Relaxed surfaces of AlCr7O12 (R3)

Miller indices refer to the conventional cell with roughly a = 4.9 Å, c = 27.1 Å. A slab's termination, or an adsorbate's site, needn't be the most stable one. Unless it was free, the lattice is the bulk crystal's, which may come from another functional.

A (10-14) slab (3 Al, 21 Cr and 36 O atoms, net moment 9 μB), relaxed in r2SCAN+U with the first 20 atoms held:
60
Lattice="4.944 0 0 0 10.6864 0 0 0 23.7924" pbc="T T F"
O 0.748 2.56 10.807
O 1.753 5.214 10.759
O 1.724 10.556 10.822
O 0.725 7.865 10.863
Cr 2.472 1.693 11.221
Cr 0 4.386 11.207
Cr 2.472 7.052 11.211
Cr 0 9.697 11.228
O 3.982 0.574 11.937
O 3.432 3.267 11.926
O 4.012 5.974 11.962
O 3.467 8.561 11.965
Cr 0 2.134 12.63
Cr 2.472 4.827 12.617
Cr 2.472 10.123 12.647
Al 0 7.44 12.654
O 1.71 1.267 13.033
O 0.764 3.959 13.021
O 1.651 6.639 13.015
O 0.753 9.231 13.026
O 3.236 0.312 7.219
O 4.185 2.986 7.215
O 4.18 8.302 7.231
O 3.21 5.617 7.304
Cr 2.578 2.083 7.664
Cr 4.837 4.758 7.671
Cr 2.573 7.401 7.677
Cr 4.835 10.077 7.662
O 0.954 0.98 8.236
O 1.507 8.977 8.248
O 1.533 3.678 8.304
O 0.988 6.279 8.309
Cr 0.015 2.531 8.966
Al 2.434 5.145 8.994
Cr 0.015 7.842 8.99
Cr 2.448 10.531 8.967
O 3.238 1.665 9.418
O 4.112 4.355 9.415
O 3.226 6.966 9.427
O 4.174 9.671 9.422
O 4.191 2.152 14.444
O 3.219 4.841 14.431
O 4.226 7.487 14.381
O 3.225 10.161 14.425
Cr 2.454 1.302 14.88
Cr 0.019 3.977 14.887
Cr 2.45 6.67 14.876
Cr 0.02 9.33 14.865
O 1.502 2.848 15.631
O 0.958 5.547 15.624
O 1.009 0.13 15.675
O 1.535 8.274 15.674
Al 2.596 9.751 16.118
Cr 4.83 1.714 16.206
Cr 2.572 4.422 16.192
Cr 4.831 7.125 16.182
O 3.229 0.758 16.608
O 4.161 3.493 16.628
O 3.251 6.195 16.611
O 4.073 8.858 16.58

A (0001) slab (2 Al, 14 Cr and 24 O atoms, net moment 6 μB), relaxed in r2SCAN+U with the first 20 atoms held:
40
Lattice="4.944 0 0 -2.472 4.2816 0 0 0 31.9047" pbc="T T F"
Cr 2.472 1.427 11.639
O 0.748 1.314 12.593
O -1.708 2.977 12.593
O 0.96 4.273 12.593
Cr 0 2.854 13.542
Cr 0 0 13.923
O -0.821 1.55 14.862
O 1.54 2.795 14.862
O -0.719 4.218 14.862
Al 2.472 1.427 15.731
Cr 0 2.854 16.174
O 3.225 0.156 17.047
O 0.995 1.411 17.047
O 3.197 2.715 17.047
Cr 0 0 18.003
Cr 2.472 1.427 18.401
O -0.748 1.312 19.344
O 1.71 2.978 19.344
O -0.962 4.274 19.344
Cr 0 2.854 20.293
Cr 0 0 7.565
O 0.817 1.524 8.028
O -1.561 2.813 8.028
O 0.744 4.227 8.028
Cr 2.472 1.427 9.037
Cr 0 2.854 9.256
O 1.717 0.091 10.309
O 4.007 1.441 10.309
O 1.693 2.749 10.309
Cr 0 0 11.264
Cr 0 0 20.661
O 0.777 1.519 21.632
O -1.545 2.849 21.632
O 0.768 4.195 21.632
Cr 2.472 1.427 22.709
Cr 0 2.854 22.91
O 1.696 0.049 23.89
O 4.053 1.445 23.89
O 1.666 2.788 23.89
Al 0 0 23.966
